Relaxed surfaces of Mn2Ti2GaC3 (P63/mmc)

Miller indices refer to the conventional cell with roughly a = 3.0 Å, c = 22.1 Å. A slab's termination, or an adsorbate's site, needn't be the most stable one. Unless it was free, the lattice is the bulk crystal's, which may come from another functional.

A (0001) slab (6 C, 2 Ga, 4 Mn and 4 Ti atoms, net moment 0.2 μB), relaxed in r2SCAN with the first 9 atoms held:
16
Lattice="2.9829 0 0 -1.4914 2.5832 0 0 0 34.9796" pbc="T T F"
Ti 0 1.722 11.692
C 0 0 12.932
Ti 1.491 0.861 14.172
C 0 1.722 15.536
Mn 0 0 16.465
Ga 1.491 0.861 18.514
Mn 0 0 20.563
C 0 1.722 21.492
Ti 1.491 0.861 22.856
Ga 0 1.722 7.243
Mn 0 0 9.392
C 1.491 0.861 10.325
C 0 0 24.095
Ti 0 1.722 25.32
C 1.491 0.861 26.741
Mn 0 0 27.589

A (10-10) slab (24 C, 8 Ga, 16 Mn and 16 Ti atoms), relaxed in r2SCAN:
64
Lattice="2.9829 0 0 0 22.3286 0 0 0 29.3384" pbc="T T F"
Ga 0 16.746 7.651
Mn 1.491 14.677 8.366
Mn 1.491 18.814 8.366
C 0 13.619 9.03
C 0 19.873 9.03
Ti 1.491 12.382 9.987
Ti 1.491 21.11 9.987
Ga 1.491 16.746 10.127
C 0 0.083 10.709
C 0 11.081 10.709
Mn 0 14.681 10.837
Mn 0 18.811 10.838
Ti 1.491 1.246 11.659
Ti 1.491 9.918 11.659
C 1.491 13.7 11.654
C 1.491 19.793 11.654
C 0 2.61 12.495
C 0 8.554 12.496
Ti 0 12.37 12.506
Ti 0 21.122 12.506
Ga 0 16.746 12.629
C 1.491 0.029 13.354
Mn 1.491 3.471 13.403
Mn 1.491 7.693 13.403
C 1.491 11.135 13.354
Mn 1.491 14.655 13.382
Mn 1.491 18.838 13.382
Ga 0 5.582 14.156
C 0 13.738 14.225
C 0 19.754 14.226
Ti 0 1.216 14.253
Ti 0 9.948 14.253
C 1.491 2.574 15.113
C 1.491 8.59 15.113
Ti 1.491 12.381 15.086
Ti 1.491 21.112 15.086
Ga 1.491 16.747 15.183
Mn 0 14.636 15.935
Mn 0 18.857 15.936
Mn 0 3.491 15.956
Mn 0 7.674 15.957
C 0 11.193 15.984
C 0 22.3 15.984
Ga 1.491 5.582 16.709
Ti 1.491 1.206 16.833
Ti 1.491 9.958 16.833
C 1.491 13.774 16.843
C 1.491 19.719 16.843
C 0 2.536 17.684
C 0 8.629 17.685
Ti 0 12.411 17.679
Ti 0 21.083 17.68
Mn 1.491 3.517 18.501
Mn 1.491 7.648 18.501
C 1.491 11.248 18.629
C 1.491 22.246 18.629
Ga 0 5.583 19.211
Ti 0 1.219 19.351
Ti 0 9.946 19.351
C 1.491 2.456 20.308
C 1.491 8.709 20.308
Mn 0 3.514 20.972
Mn 0 7.651 20.973
Ga 1.491 5.583 21.687

A (10-11) slab (24 C, 8 Ga, 16 Mn and 16 Ti atoms, net moment 0.5 μB), relaxed in r2SCAN with the first 37 atoms held:
64
Lattice="2.9829 0 0 1.4914 22.4776 0 0 0 29.4336" pbc="T T F"
C 2.983 10.497 11.605
Ti 1.491 20.454 11.89
Mn 2.983 14.006 12.011
C 2.983 1.795 12.332
Ti 1.491 9.166 12.318
Mn 2.983 18.077 12.482
C 1.491 12.984 12.76
C 2.983 21.587 12.888
C 2.983 7.712 13.017
Mn 1.491 2.619 13.294
C 1.491 18.901 13.444
Ti 2.983 11.531 13.459
Mn 1.491 6.69 13.765
Ti 2.983 0.242 13.886
Ga 2.983 15.844 13.958
C 1.491 10.2 14.171
Ga 2.983 4.556 14.385
Ti 2.983 20.157 14.457
Mn 1.491 13.709 14.577
C 1.491 1.498 14.898
Ti 2.983 8.869 14.884
Mn 1.491 17.78 15.048
C 2.983 12.687 15.326
C 1.491 21.29 15.454
C 1.491 7.415 15.583
Mn 2.983 2.322 15.86
Ti 1.491 11.234 16.025
C 2.983 18.604 16.011
Mn 2.983 6.393 16.331
Ga 1.491 15.547 16.524
Ti 2.983 22.423 16.452
C 2.983 9.903 16.738
Ga 1.491 4.259 16.951
Ti 1.491 19.86 17.023
Mn 2.983 13.413 17.144
C 2.983 1.201 17.464
Ti 1.491 8.572 17.45
Mn 2.983 18.61 7.583
C 1.491 19.618 8.268
Ga 2.983 16.341 8.94
Ti 2.983 20.753 9.393
Mn 1.491 14.243 9.524
Mn 1.491 18.363 9.958
C 2.983 13.143 10.121
C 1.491 21.955 10.256
C 2.983 19.239 10.886
Ti 1.491 11.842 10.975
Ti 1.491 0.524 11.342
Ga 1.491 16.133 11.439
C 1.491 12.406 17.924
C 2.983 20.926 18.085
C 2.983 7.169 18.161
Mn 1.491 2.04 18.409
Ti 2.983 10.936 18.572
Mn 1.491 6.117 18.88
Ti 1.491 22.14 18.953
Ga 2.983 3.992 19.386
C 1.491 9.671 19.38
Ti 2.983 8.302 19.96
C 1.491 0.763 20.064
C 1.491 6.974 20.788
Mn 2.983 1.726 20.863
Mn 2.983 5.851 21.34
Ga 1.491 3.704 21.825

A (10-12) slab (30 C, 10 Ga, 20 Mn and 20 Ti atoms, net moment 0.9 μB), relaxed in r2SCAN:
80
Lattice="2.9829 0 0 0 22.9186 0 0 0 31.3935" pbc="T T F"
Mn 0 18.123 7.595
C 1.491 19.056 8.37
Ga 0 15.751 8.704
Mn 1.491 13.606 9.026
C 0 12.435 9.474
Ti 0 20.07 9.602
Mn 1.491 17.647 9.942
Ti 1.491 11.019 10.133
C 0 9.581 10.552
C 1.491 21.182 10.567
C 0 18.431 10.953
Ti 1.491 8.245 11.227
Ga 1.491 15.291 11.162
Mn 0 13.085 11.461
Ti 0 22.122 11.739
C 0 6.715 11.761
C 1.491 11.951 12.036
Ti 1.491 19.553 12.072
Mn 0 17.138 12.437
Mn 1.491 5.679 12.462
Ti 0 10.465 12.588
C 1.491 0.369 12.819
Ga 0 3.453 12.85
C 1.491 9.068 13.137
C 0 20.593 13.153
C 1.491 17.852 13.461
Ga 0 14.734 13.616
Mn 0 1.072 13.845
Ti 0 7.708 13.764
Mn 1.491 12.524 13.922
C 1.491 6.191 14.321
Ti 1.491 21.589 14.285
C 0 11.43 14.541
Ti 0 18.998 14.585
Mn 0 5.132 14.982
Mn 1.491 16.564 14.951
Ti 1.491 9.922 15.092
Ga 1.491 2.909 15.254
C 0 22.74 15.399
C 0 8.548 15.697
C 1.491 20.007 15.697
C 0 17.274 15.995
Ga 1.491 14.186 16.139
Ti 1.491 7.173 16.302
Mn 1.491 0.531 16.442
Mn 0 11.963 16.411
Ti 0 21.015 16.808
C 0 5.665 16.852
C 1.491 10.904 17.073
Ti 1.491 18.425 17.109
Mn 1.491 4.571 17.471
Mn 0 16.023 17.549
Ti 0 9.387 17.629
Ga 0 2.361 17.778
C 1.491 22.162 17.933
C 0 19.421 18.241
C 1.491 8.027 18.257
Ga 0 13.642 18.544
C 1.491 16.726 18.575
Ti 0 6.63 18.805
Mn 1.491 11.417 18.932
Mn 0 22.875 18.957
Ti 1.491 20.461 19.322
C 1.491 5.144 19.358
C 0 10.38 19.633
Ti 0 17.892 19.655
Mn 0 4.01 19.933
Ga 1.491 1.805 20.231
Ti 1.491 8.85 20.167
C 0 21.583 20.441
C 0 7.514 20.841
C 1.491 18.832 20.826
Ti 1.491 6.076 21.261
Mn 1.491 22.367 21.451
Ti 0 19.944 21.792
C 0 4.66 21.919
Mn 1.491 3.49 22.367
Ga 0 1.344 22.689
C 1.491 20.958 23.024
Mn 0 21.891 23.799
